Relaxed point defects in HgCd16Mg7Zn8O32 (C2/m)

Each is one defect in a periodic cell, named by the atoms that it adds and removes. Nearby atoms may have rearranged, and its site needn't be the most stable one. Unless it was free, the lattice is the bulk crystal's, which may come from another functional.

One O vacancy (Cd32Hg2Mg14O63Zn16, charge +1, atomic moments summing to 0.8 μB), relaxed in r2SCAN:
127
Lattice="-6.3559 6.3735 -9.0026 -6.3559 -6.3735 -9.0026 -12.7401 0 0.0199" pbc="T T T"
Cd -15.928 -0.001 -17.992
Cd -12.724 0 -17.881
O -22.502 -0.001 -15.662
O -18.972 -0.001 -15.655
O -16.018 0 -15.626
Hg -12.736 -0.001 -13.932
O -11.005 -1.552 -13.638
O -17.534 -1.445 -13.56
O -17.534 1.443 -13.561
O -11.005 1.548 -13.639
Cd -19.087 -3.178 -13.481
Cd -15.911 -3.191 -13.481
Cd -9.524 -3.197 -13.478
Mg -22.233 0 -13.49
Mg -19.095 -0.001 -13.484
Mg -15.969 0 -13.469
Cd -19.089 3.177 -13.482
Cd -15.912 3.191 -13.481
Cd -9.524 3.195 -13.479
O -14.452 -1.549 -13.367
O -20.672 -1.442 -13.437
O -20.672 1.442 -13.438
O -14.454 1.549 -13.367
O -9.427 -0.001 -11.373
Cd -11.151 -1.579 -11.281
O -19.235 -0.001 -11.324
O -15.827 0 -11.324
O -12.868 0 -11.315
Cd -11.15 1.578 -11.28
Cd -17.511 -4.79 -11.221
Cd -11.138 -4.775 -11.244
Zn -7.97 -4.773 -11.195
O -12.847 -3.188 -11.152
Cd -17.512 -1.602 -11.23
Zn -14.337 -1.591 -11.224
Zn -7.955 -1.595 -11.24
Cd -17.513 1.601 -11.23
Zn -14.337 1.59 -11.223
Zn -7.955 1.592 -11.239
O -12.847 3.186 -11.152
Cd -17.513 4.789 -11.221
Zn -14.324 4.776 -11.247
Cd -11.137 4.772 -11.245
Zn -7.97 4.773 -11.197
O -19.21 -3.203 -11.128
O -15.815 -3.215 -11.102
O -9.42 -3.178 -11.117
O -19.211 3.203 -11.128
O -15.817 3.214 -11.1
O -9.419 3.176 -11.117
O -14.324 -1.735 -9.076
O -7.932 -1.738 -9.057
Cd -12.715 -0.001 -9.065
O -14.325 1.732 -9.073
O -7.932 1.736 -9.055
O -7.953 -4.655 -9.03
O -14.321 -4.644 -9.047
Mg -15.883 -3.163 -8.998
Mg -12.719 -3.179 -9
Mg -9.552 -3.177 -8.998
Mg -6.361 -3.189 -8.993
O -11.109 -1.745 -8.954
Cd -19.094 -0.001 -8.982
Cd -15.912 -0.002 -8.983
Cd -9.532 -0.001 -9.015
O -11.11 1.745 -8.951
Mg -15.883 3.161 -8.998
Mg -12.72 3.177 -9
Mg -9.552 3.175 -8.998
Mg -6.362 3.189 -8.992
O -14.321 4.642 -9.048
O -7.952 4.654 -9.031
O -17.527 -4.669 -8.866
O -11.143 -4.644 -8.913
O -17.511 -1.743 -8.889
O -17.512 1.743 -8.888
O -11.143 4.644 -8.914
O -17.527 4.667 -8.866
O -9.649 -3.198 -6.87
O -15.984 -3.141 -6.864
O -15.983 3.139 -6.864
O -9.651 3.195 -6.871
Zn -17.368 -4.629 -6.776
O -6.237 -3.267 -6.824
O -12.604 -3.166 -6.833
Zn -11.092 -1.6 -6.799
O -12.546 -0.003 -6.843
Zn -11.093 1.598 -6.797
O -12.605 3.164 -6.834
O -6.238 3.266 -6.823
Zn -17.368 4.626 -6.775
Cd -14.303 -4.779 -6.739
Zn -11.16 -4.76 -6.734
Cd -7.997 -4.772 -6.74
Zn -17.482 -1.561 -6.724
Cd -14.288 -1.577 -6.742
Cd -7.935 -1.598 -6.743
O -9.635 -0.001 -6.661
O -6.219 -0.001 -6.661
Zn -17.482 1.56 -6.723
Cd -14.286 1.573 -6.741
Cd -7.936 1.596 -6.742
Cd -14.303 4.778 -6.739
Zn -11.16 4.758 -6.734
Cd -8 4.769 -6.74
O -16.003 0 -6.618
O -11.005 -1.547 -4.6
O -4.791 -1.449 -4.579
O -4.79 1.445 -4.58
O -11.004 1.544 -4.6
Cd -6.372 -3.172 -4.482
Hg -12.721 -0.001 -4.468
Mg -9.496 -0.001 -4.503
Mg -6.363 -0.001 -4.491
Mg -3.217 -0.002 -4.484
Cd -6.372 3.169 -4.482
O -14.448 -1.544 -4.361
O -7.927 -1.442 -4.428
O -7.926 1.441 -4.429
O -14.448 1.544 -4.36
O -9.451 -0.002 -2.345
O -6.499 -0.002 -2.332
O -3.082 -0.002 -2.332
Zn -7.967 1.594 -2.245
O -12.895 0.001 -2.092
Cd -9.543 -0.001 0.001
Cd -6.37 0 0.004

One Mg vacancy (Cd32Hg2Mg13O64Zn16, charge -2), loosely relaxed in r2SCAN:
127
Lattice="-6.3559 6.3735 -9.0026 -6.3559 -6.3735 -9.0026 -12.7401 0 0.0199" pbc="T T T"
Cd -19.094 0.001 -17.97
Cd -15.906 0 -17.989
O -22.451 0.001 -15.857
O -12.591 -0.003 -15.842
Zn -17.51 -1.586 -15.727
Cd -20.742 -1.535 -15.652
Cd -20.742 1.535 -15.654
Zn -17.509 1.586 -15.729
Cd -14.297 1.594 -15.745
O -18.97 0.001 -15.632
O -16.007 0 -15.642
O -11.19 -1.754 -13.67
O -11.183 1.749 -13.668
O -17.476 -1.437 -13.562
O -17.476 1.436 -13.562
Cd -15.891 -3.174 -13.495
Cd -22.238 -3.092 -13.481
Mg -19.117 0 -13.467
Mg -15.928 -0.001 -13.482
Hg -12.604 -0.005 -13.503
Cd -22.237 3.093 -13.48
Cd -15.888 3.174 -13.496
O -20.494 -1.567 -13.376
O -14.439 -1.53 -13.389
O -14.437 1.528 -13.39
O -20.491 1.571 -13.376
Cd -11.136 -4.761 -11.255
Cd -11.088 -1.56 -11.316
Zn -20.704 -1.536 -11.293
O -19.185 -0.001 -11.32
O -15.802 0 -11.32
Zn -20.705 1.54 -11.291
Cd -11.087 1.561 -11.312
Cd -11.137 4.762 -11.256
Cd -17.495 -4.774 -11.237
Zn -14.298 -4.768 -11.213
Zn -7.997 -4.738 -11.219
Cd -17.505 -1.603 -11.239
Zn -14.328 -1.604 -11.208
O -12.892 0.002 -11.173
O -9.407 0 -11.17
Cd -17.506 1.603 -11.239
Zn -14.328 1.605 -11.207
Zn -7.997 4.743 -11.219
Cd -17.494 4.777 -11.239
Zn -14.298 4.768 -11.215
O -19.194 -3.223 -11.124
O -15.776 -3.2 -11.116
O -12.836 -3.169 -11.129
O -9.431 -3.168 -11.121
O -19.194 3.226 -11.125
O -15.777 3.201 -11.116
O -12.835 3.171 -11.128
O -9.43 3.172 -11.122
O -7.982 -4.634 -9.069
O -7.923 -1.741 -9.074
O -7.924 1.74 -9.076
O -7.981 4.633 -9.071
O -14.302 -4.639 -9.048
Mg -19.098 -3.185 -8.992
Mg -15.908 -3.192 -8.979
Mg -12.727 -3.189 -8.988
Mg -9.538 -3.181 -9.009
O -14.337 -1.744 -9.047
Cd -19.097 0.001 -8.986
Cd -15.913 0.001 -8.974
Cd -12.709 0 -8.997
Cd -9.533 0 -8.959
O -14.337 1.742 -9.044
Mg -19.098 3.184 -8.992
Mg -15.908 3.191 -8.98
Mg -12.727 3.188 -8.986
Mg -9.538 3.182 -9.009
O -14.301 4.639 -9.047
O -11.144 -4.653 -8.914
O -17.501 -4.602 -8.949
O -11.122 -1.761 -8.945
O -17.497 -1.716 -8.914
O -17.498 1.718 -8.914
O -11.122 1.762 -8.941
O -17.501 4.604 -8.949
O -11.145 4.654 -8.914
O -16.025 -3.177 -6.868
O -9.656 -3.2 -6.874
O -6.265 -3.175 -6.894
O -16.024 3.176 -6.869
O -9.656 3.198 -6.874
O -6.267 3.171 -6.893
Zn -17.47 -4.778 -6.762
O -12.617 -3.179 -6.841
Zn -11.102 -1.637 -6.814
Cd -7.94 -1.596 -6.763
O -12.544 -0.003 -6.802
Zn -11.102 1.635 -6.813
Cd -7.942 1.594 -6.767
O -12.615 3.177 -6.84
Zn -17.47 4.778 -6.759
Cd -14.33 -1.613 -6.733
Zn -4.765 -1.618 -6.73
O -6.226 0.001 -6.658
Cd -14.329 1.612 -6.731
Zn -4.764 1.619 -6.73
Cd -7.943 4.779 -6.744
O -16.011 0.001 -6.623
O -9.639 0.001 -6.649
O -10.986 -1.544 -4.608
O -4.795 -1.426 -4.568
O -4.799 1.423 -4.568
O -10.985 1.543 -4.606
Cd -12.677 -3.158 -4.487
Cd -6.416 -3.113 -4.501
Hg -12.754 0.001 -4.494
Mg -9.49 0.001 -4.505
Mg -6.352 -0.004 -4.498
Mg -3.246 0.001 -4.492
Cd -6.406 3.122 -4.5
Cd -12.679 3.16 -4.485
O -14.497 -1.545 -4.373
O -7.937 -1.43 -4.422
O -7.933 1.431 -4.423
O -14.496 1.548 -4.372
O -9.451 0 -2.365
O -6.503 0.001 -2.324
O -3.097 0 -2.329
O -12.917 0.003 -2.186
Cd -9.554 0.001 -0.051
Cd -12.731 0.001 0.005

One Hg vacancy (Cd32HgMg14O64Zn16, charge -2), relaxed in r2SCAN:
127
Lattice="-6.3559 6.3735 -9.0026 -6.3559 -6.3735 -9.0026 -12.7401 0 0.0199" pbc="T T T"
Cd -15.893 0.001 -17.97
Cd -12.707 0.001 -17.996
O -12.529 0 -15.826
Zn -17.461 -1.586 -15.73
Zn -11.13 -1.556 -15.72
Cd -14.243 -1.535 -15.662
O -22.353 0.001 -15.653
O -18.954 0.001 -15.657
Cd -14.242 1.536 -15.661
Zn -17.462 1.589 -15.729
Zn -11.13 1.555 -15.719
O -16.008 0.002 -15.627
O -10.985 -1.555 -13.621
O -17.535 -1.44 -13.56
O -17.533 1.439 -13.561
O -10.985 1.553 -13.621
Cd -19.09 -3.169 -13.49
Cd -15.891 -3.174 -13.495
Cd -9.545 -3.177 -13.505
Cd -12.721 -3.075 -13.5
Mg -19.089 0.001 -13.489
Mg -15.865 0.001 -13.47
Mg -9.572 -0.001 -13.529
Cd -12.721 3.076 -13.499
Cd -19.089 3.17 -13.49
Cd -15.892 3.177 -13.494
Cd -9.544 3.177 -13.505
O -14.453 -1.552 -13.378
O -20.645 -1.438 -13.419
O -20.644 1.441 -13.419
O -14.452 1.555 -13.378
O -9.43 0 -11.373
Zn -14.31 -4.752 -11.264
Cd -11.149 -4.76 -11.251
Zn -14.308 -1.553 -11.28
Zn -7.977 -1.586 -11.269
Cd -11.197 -1.533 -11.336
O -19.224 0.001 -11.322
O -15.825 0.002 -11.326
Cd -11.196 1.535 -11.335
Zn -14.308 1.558 -11.278
Zn -7.977 1.589 -11.27
Zn -14.31 4.754 -11.265
Cd -11.148 4.761 -11.252
Cd -17.495 -4.775 -11.233
Zn -8.006 -4.747 -11.185
Cd -17.505 -1.598 -11.238
O -12.909 0.001 -11.173
Cd -17.506 1.6 -11.239
Cd -17.495 4.778 -11.235
Zn -8.006 4.75 -11.186
O -19.221 -3.204 -11.143
O -15.799 -3.194 -11.107
O -12.844 -3.179 -11.142
O -9.444 -3.165 -11.117
O -19.22 3.208 -11.144
O -15.8 3.198 -11.106
O -12.843 3.183 -11.143
O -9.442 3.167 -11.117
O -14.308 -4.65 -9.065
O -7.939 -1.724 -9.081
O -7.939 1.724 -9.08
O -14.307 4.651 -9.066
O -7.976 -4.623 -9.037
Mg -15.911 -3.186 -8.988
Mg -12.727 -3.174 -9.007
Mg -9.541 -3.186 -8.998
Mg -6.357 -3.198 -8.989
O -14.346 -1.753 -9.042
O -11.107 -1.749 -8.959
Cd -15.91 -0.001 -8.984
Cd -12.73 -0.001 -9.004
Cd -9.547 0.001 -9.029
Cd -6.357 0 -9.002
O -14.346 1.752 -9.043
O -11.108 1.751 -8.957
Mg -15.911 3.188 -8.988
Mg -12.726 3.175 -9.008
Mg -9.541 3.187 -8.998
Mg -6.356 3.199 -8.99
O -7.975 4.624 -9.04
O -17.477 -4.619 -8.933
O -11.144 -4.648 -8.916
O -17.516 -1.723 -8.911
O -17.515 1.724 -8.911
O -17.476 4.622 -8.934
O -11.144 4.65 -8.916
O -16.025 -3.179 -6.869
O -9.64 -3.208 -6.88
O -6.24 -3.192 -6.854
O -16.022 3.177 -6.87
O -9.641 3.208 -6.88
O -6.239 3.193 -6.855
O -12.602 -3.167 -6.833
Zn -11.077 -1.625 -6.811
O -12.543 -0.001 -6.81
Zn -11.076 1.625 -6.811
O -12.602 3.167 -6.834
Cd -14.317 -4.773 -6.737
Cd -14.328 -1.599 -6.742
Cd -7.934 -1.613 -6.744
Zn -4.774 -1.621 -6.732
O -9.629 0.001 -6.662
O -6.227 0.001 -6.664
Cd -14.327 1.597 -6.742
Cd -7.935 1.615 -6.744
Zn -4.772 1.62 -6.733
Cd -14.317 4.775 -6.738
O -16.021 0.001 -6.612
O -10.995 -1.553 -4.605
O -4.814 -1.449 -4.567
O -4.814 1.448 -4.567
O -10.993 1.553 -4.604
Hg -12.733 0 -4.487
Mg -9.477 0.001 -4.504
Mg -6.364 0 -4.497
Mg -3.249 0 -4.49
O -14.473 -1.552 -4.37
O -7.913 -1.447 -4.427
O -7.912 1.449 -4.427
O -14.472 1.554 -4.369
O -9.445 0.001 -2.363
O -6.5 0 -2.33
O -3.097 0 -2.332
O -12.924 0.003 -2.165
Cd -9.558 0.001 0.01
Cd -6.369 0.001 0.008

One Zn vacancy (Cd32Hg2Mg14O64Zn15, charge -2), loosely relaxed in r2SCAN:
127
Lattice="-6.3559 6.3735 -9.0026 -6.3559 -6.3735 -9.0026 -12.7401 0 0.0199" pbc="T T T"
Cd -15.883 0.002 -17.982
Zn -17.496 -1.559 -15.75
O -12.68 -0.228 -15.819
Cd -14.22 1.581 -15.752
O -18.961 0.016 -15.652
O -22.281 -0.156 -15.604
O -16.009 0.02 -15.635
O -10.984 -1.579 -13.575
O -17.515 -1.437 -13.578
Hg -12.659 0.059 -13.584
O -17.525 1.45 -13.566
Cd -19.084 -3.171 -13.489
Cd -15.888 -3.175 -13.492
Mg -22.236 -0.004 -13.499
Mg -19.093 0.008 -13.495
Mg -15.938 0.013 -13.494
Cd -19.109 3.164 -13.5
O -20.63 -1.46 -13.379
O -14.432 -1.536 -13.378
O -20.653 1.434 -13.419
O -10.958 1.523 -13.375
O -14.456 1.556 -13.388
Cd -11.131 -1.59 -11.253
O -19.199 0.023 -11.331
O -15.816 0.014 -11.337
O -9.393 -0.04 -11.333
Zn -7.962 1.6 -11.278
Cd -11.139 4.762 -11.258
Zn -14.333 -4.779 -11.224
Cd -11.146 -4.781 -11.24
Zn -7.987 -4.763 -11.188
O -19.234 -3.183 -11.168
O -12.836 -3.184 -11.151
Zn -20.681 -1.598 -11.23
Cd -17.508 -1.594 -11.242
Zn -14.345 -1.599 -11.218
O -12.899 -0.006 -11.205
Cd -17.505 1.609 -11.245
Zn -14.342 1.622 -11.228
Cd -11.12 1.594 -11.183
O -19.205 3.208 -11.155
O -12.855 3.191 -11.156
Zn -7.998 4.755 -11.199
O -15.774 -3.17 -11.14
O -9.442 -3.203 -11.117
O -15.8 3.201 -11.12
O -9.416 3.184 -11.119
O -17.487 -4.592 -9.09
O -14.321 -4.634 -9.059
O -7.966 -4.618 -9.051
O -14.323 -1.728 -9.088
O -7.947 -1.72 -9.103
O -7.942 1.729 -9.08
O -14.33 1.755 -9.061
O -7.975 4.619 -9.076
O -14.317 4.656 -9.075
Cd -12.749 -6.364 -8.981
Mg -19.058 -3.202 -8.95
Mg -15.946 -3.19 -8.968
Mg -12.74 -3.191 -8.991
Mg -9.534 -3.194 -8.996
Cd -19.094 0.001 -8.987
Cd -15.918 -0.001 -8.979
Cd -12.728 0 -9.011
Cd -9.526 -0.007 -9.009
Mg -19.09 3.2 -8.982
Mg -15.911 3.198 -8.989
Mg -12.738 3.2 -9.006
Mg -9.533 3.192 -9.009
Cd -19.029 -6.309 -8.94
Cd -15.974 -6.316 -8.904
O -11.147 -4.651 -8.918
O -17.514 -1.713 -8.936
O -11.115 -1.75 -8.935
O -17.505 1.726 -8.934
O -11.114 1.753 -8.92
O -17.48 4.615 -8.931
O -11.148 4.65 -8.917
O -9.659 -3.214 -6.877
O -6.347 -3.078 -6.855
O -15.928 -3.021 -6.889
O -16.029 3.144 -6.863
O -9.671 3.186 -6.875
O -12.617 -3.185 -6.832
Zn -17.515 -1.679 -6.758
Zn -11.094 -1.649 -6.795
Cd -7.968 -1.573 -6.753
O -12.533 0.004 -6.81
Zn -11.092 1.61 -6.785
Cd -7.929 1.584 -6.754
O -6.227 3.135 -6.846
O -12.608 3.165 -6.833
Cd -7.993 4.723 -6.755
Zn -17.459 4.784 -6.768
Cd -14.448 -4.779 -6.736
Zn -11.142 -4.78 -6.744
Cd -14.288 -1.552 -6.749
O -9.641 0.003 -6.655
O -6.214 0.009 -6.664
Zn -17.5 1.58 -6.732
Cd -14.322 1.596 -6.745
Cd -14.289 4.748 -6.733
O -16.011 0.037 -6.617
Cd -15.955 -3.214 -4.578
O -11 -1.544 -4.607
O -4.803 -1.44 -4.57
O -4.798 1.438 -4.551
O -10.995 1.552 -4.61
Cd -9.534 -3.181 -4.504
Cd -6.316 -3.212 -4.547
Hg -12.741 -0.019 -4.47
Mg -9.48 -0.002 -4.491
Mg -6.356 -0.007 -4.498
Mg -3.241 -0.011 -4.494
Cd -15.91 3.181 -4.483
Cd -6.355 3.188 -4.502
O -14.481 -1.564 -4.352
O -7.923 -1.439 -4.409
O -7.925 1.444 -4.424
O -14.454 1.539 -4.37
O -9.446 -0.002 -2.353
O -6.499 0.007 -2.325
O -3.099 0.001 -2.332
Cd -11.142 1.606 -2.278
Cd -11.142 -1.581 -2.22
Zn -7.965 -1.584 -2.237
O -12.934 -0.009 -2.147

One interstitial O atom (Cd32Hg2Mg14O65Zn16, charge -2), loosely relaxed in r2SCAN:
129
Lattice="-6.3559 6.3735 -9.0026 -6.3559 -6.3735 -9.0026 -12.7401 0 0.0199" pbc="T T T"
Cd -15.894 -0.011 -17.982
Cd -12.715 0.009 -17.962
O -12.558 -0.529 -15.925
Cd -20.684 -1.594 -15.735
Zn -17.511 -1.582 -15.75
O -18.966 -0.018 -15.659
Cd -20.655 1.598 -15.72
Zn -17.51 1.59 -15.724
O -22.355 0.028 -15.638
O -16.031 0.013 -15.634
O -12.518 1.773 -14.912
O -10.955 -1.591 -13.565
O -17.518 -1.452 -13.597
Hg -12.661 0.071 -13.585
O -17.548 1.435 -13.578
Cd -15.893 -3.189 -13.484
Cd -12.706 -3.168 -13.513
Mg -19.072 0.003 -13.485
Mg -15.937 0.009 -13.465
Cd -19.094 3.161 -13.473
Cd -9.559 3.174 -13.491
O -14.433 -1.557 -13.361
O -20.625 -1.462 -13.42
Mg -22.171 -0.029 -13.426
O -20.581 1.422 -13.413
O -10.701 1.435 -13.225
O -14.609 1.52 -13.224
Cd -17.5 -1.603 -11.303
Cd -11.124 -1.58 -11.265
O -9.346 -0.078 -11.301
O -19.18 0.01 -11.331
O -15.821 -0.043 -11.316
Cd -17.504 -4.777 -11.223
Zn -14.312 -4.765 -11.243
Cd -11.154 -4.782 -11.23
Zn -7.995 -4.766 -11.189
O -19.224 -3.225 -11.178
Zn -20.671 -1.58 -11.223
Zn -14.339 -1.602 -11.226
O -12.897 -0.04 -11.192
Cd -17.493 1.588 -11.243
Zn -14.35 1.605 -11.234
Cd -11.134 1.586 -11.158
Zn -7.948 1.559 -11.248
Zn -7.998 4.732 -11.165
Cd -17.512 4.768 -11.237
Zn -14.335 4.772 -11.237
Cd -11.133 4.766 -11.23
O -15.772 -3.239 -11.13
O -12.837 -3.179 -11.141
O -9.448 -3.23 -11.129
O -19.217 3.199 -11.147
O -15.806 3.217 -11.095
O -12.853 3.213 -11.124
O -9.411 3.198 -11.078
O -8.006 -1.702 -9.191
O -7.975 -4.608 -9.063
O -17.405 -1.69 -9.099
O -14.335 1.743 -9.061
O -7.939 1.71 -9.081
O -7.999 4.602 -9.071
Cd -12.735 -6.371 -8.991
O -14.319 -4.656 -9.049
Mg -15.905 -3.157 -9.017
Mg -12.733 -3.188 -8.999
Mg -9.546 -3.169 -9.021
Mg -19.102 -3.115 -9.035
O -14.313 -1.762 -9.041
Cd -6.338 -0.061 -8.96
Cd -15.907 -0.001 -9.005
Cd -12.738 -0.017 -9.005
Cd -9.532 -0.002 -9.009
Mg -15.915 3.174 -9.012
Mg -12.742 3.195 -8.988
Mg -9.532 3.182 -8.999
Mg -6.349 3.171 -8.993
O -17.44 4.582 -8.985
O -14.308 4.644 -9.04
Cd -15.916 6.35 -8.996
O -11.149 -4.654 -8.902
O -17.485 -4.607 -8.92
O -11.132 -1.751 -8.941
O -17.498 1.711 -8.936
O -11.126 1.752 -8.909
O -11.156 4.646 -8.9
O -6.266 -2.567 -7.195
Zn -17.327 -4.747 -6.853
O -16.006 -3.172 -6.873
O -9.704 -3.182 -6.89
O -6.236 3.073 -6.851
O -16.018 3.162 -6.868
O -9.696 3.186 -6.871
Cd -8.03 -4.742 -6.773
O -12.62 -3.168 -6.828
Zn -11.133 -1.624 -6.799
O -12.574 0 -6.806
Cd -14.34 1.576 -6.754
Zn -11.127 1.61 -6.778
Zn -4.801 1.595 -6.756
O -12.633 3.155 -6.831
Zn -17.449 4.644 -6.786
Cd -14.334 -1.6 -6.737
Cd -8.021 -1.518 -6.743
Zn -4.775 -1.498 -6.721
Cd -7.97 1.603 -6.75
Cd -8.011 4.712 -6.732
O -16.042 -0.017 -6.613
O -9.684 0.009 -6.643
O -6.24 0.152 -6.611
O -11.008 -1.547 -4.607
O -11.012 1.55 -4.6
Cd -9.546 -3.177 -4.493
Cd -6.374 -3.105 -4.473
O -4.8 -1.401 -4.526
Hg -12.739 -0.022 -4.461
Mg -9.499 0.013 -4.476
Mg -6.367 0.037 -4.491
Mg -3.239 -0.001 -4.468
O -4.784 1.45 -4.522
Cd -12.733 3.184 -4.497
Cd -3.168 3.162 -4.478
O -14.482 -1.562 -4.381
O -7.944 -1.4 -4.385
O -14.458 1.522 -4.409
O -7.94 1.458 -4.399
O -9.472 0.004 -2.347
O -6.513 0.005 -2.312
O -3.071 -0.003 -2.326
O -12.922 0.013 -2.136

One interstitial O atom (Cd32Hg2Mg14O65Zn16, charge -1, atomic moments summing to 0.9 μB), loosely relaxed in r2SCAN:
129
Lattice="-6.3559 6.3735 -9.0026 -6.3559 -6.3735 -9.0026 -12.7401 0 0.0199" pbc="T T T"
Cd -12.712 0.004 -17.962
O -12.559 -0.398 -15.847
Cd -14.435 1.553 -15.771
O -18.97 -0.022 -15.652
Cd -20.639 1.595 -15.726
Zn -17.524 1.584 -15.728
O -22.356 0.014 -15.633
O -16.044 -0.016 -15.63
O -10.976 -1.581 -13.571
O -17.523 -1.455 -13.582
Hg -12.677 0.121 -13.606
O -17.538 1.441 -13.573
Cd -15.891 -3.188 -13.487
Cd -12.711 -3.164 -13.502
Mg -19.082 -0.001 -13.48
Mg -15.948 -0.008 -13.464
Cd -19.098 3.165 -13.47
Cd -15.903 3.181 -13.489
Cd -9.566 3.155 -13.495
O -20.637 -1.46 -13.413
O -14.432 -1.55 -13.373
Mg -22.187 -0.035 -13.428
O -20.616 1.431 -13.411
Cd -12.735 3.253 -13.366
O -10.809 1.418 -13.302
O -14.546 1.507 -13.275
Cd -17.499 -1.6 -11.297
Cd -11.138 -1.579 -11.265
O -9.368 -0.06 -11.312
O -19.193 0.009 -11.334
O -15.813 -0.02 -11.324
Zn -14.306 -4.764 -11.249
Cd -11.152 -4.778 -11.233
Zn -7.996 -4.77 -11.199
O -19.224 -3.228 -11.179
Zn -14.339 -1.601 -11.227
Zn -7.947 -1.586 -11.24
O -12.901 -0.02 -11.194
Cd -17.504 1.588 -11.237
Zn -14.365 1.592 -11.211
Cd -11.122 1.569 -11.16
Zn -7.942 1.561 -11.238
Zn -7.995 4.731 -11.178
Cd -17.516 4.77 -11.234
Zn -14.339 4.78 -11.219
Cd -11.127 4.771 -11.22
O -15.773 -3.232 -11.134
O -12.838 -3.18 -11.14
O -9.445 -3.22 -11.125
O -19.218 3.198 -11.143
O -15.804 3.21 -11.105
O -12.851 3.199 -11.102
O -9.419 3.184 -11.094
O -7.986 -1.705 -9.163
O -14.315 -4.659 -9.051
O -7.966 -4.614 -9.053
Mg -19.102 -3.149 -9.08
O -17.419 -1.687 -9.082
O -7.94 1.712 -9.077
O -7.986 4.611 -9.062
Mg -15.9 -3.158 -9.02
Mg -12.727 -3.186 -9
Mg -9.546 -3.175 -9.015
O -14.313 -1.758 -9.042
Cd -15.906 0 -8.998
Cd -12.735 -0.016 -9.003
Cd -9.533 -0.007 -9.004
Cd -6.338 -0.046 -8.977
O -14.339 1.74 -9.044
Mg -15.918 3.172 -8.999
Mg -12.738 3.184 -8.979
Mg -9.532 3.176 -8.994
Mg -6.353 3.167 -8.999
O -17.459 4.603 -8.957
O -14.313 4.641 -9.037
Cd -15.9 6.349 -9.012
Cd -12.729 6.369 -8.987
Cd -9.545 6.356 -8.988
O -11.143 -4.66 -8.899
O -17.48 -4.618 -8.931
O -11.125 -1.751 -8.938
O -17.502 1.719 -8.928
O -11.121 1.745 -8.907
O -11.15 4.639 -8.9
O -6.236 -2.563 -7.223
Zn -17.268 -4.815 -6.868
O -15.998 -3.175 -6.867
O -9.684 -3.189 -6.878
O -6.238 3.108 -6.852
O -16.029 3.166 -6.861
O -9.682 3.178 -6.868
O -12.61 -3.174 -6.827
Zn -11.133 -1.623 -6.791
O -12.571 -0.004 -6.802
Zn -11.116 1.605 -6.775
O -12.625 3.154 -6.826
Zn -17.473 4.66 -6.771
Cd -14.32 -1.599 -6.734
Zn -17.455 -1.505 -6.678
Cd -8.032 -1.536 -6.729
Cd -14.334 1.581 -6.74
Cd -7.961 1.596 -6.748
Zn -4.803 1.596 -6.746
Cd -7.995 4.707 -6.734
Cd -14.324 4.766 -6.725
Zn -11.159 4.766 -6.74
O -16.031 -0.012 -6.607
O -9.678 0.005 -6.64
O -6.237 0.113 -6.63
O -6.152 -4.27 -6.129
O -11.006 -1.554 -4.601
O -11.009 1.547 -4.596
O -4.801 -1.423 -4.536
Hg -12.743 -0.022 -4.464
Mg -9.5 0.009 -4.478
Mg -6.367 0.03 -4.491
Mg -3.233 -0.003 -4.466
O -4.79 1.445 -4.531
Cd -12.737 3.182 -4.495
Cd -3.175 3.168 -4.481
O -14.484 -1.571 -4.376
O -7.941 -1.42 -4.396
O -14.462 1.527 -4.397
O -7.934 1.453 -4.405
O -9.462 -0.005 -2.351
O -6.506 -0.007 -2.314
O -3.075 -0.006 -2.327
Cd -11.143 1.589 -2.233
O -12.921 0.006 -2.139
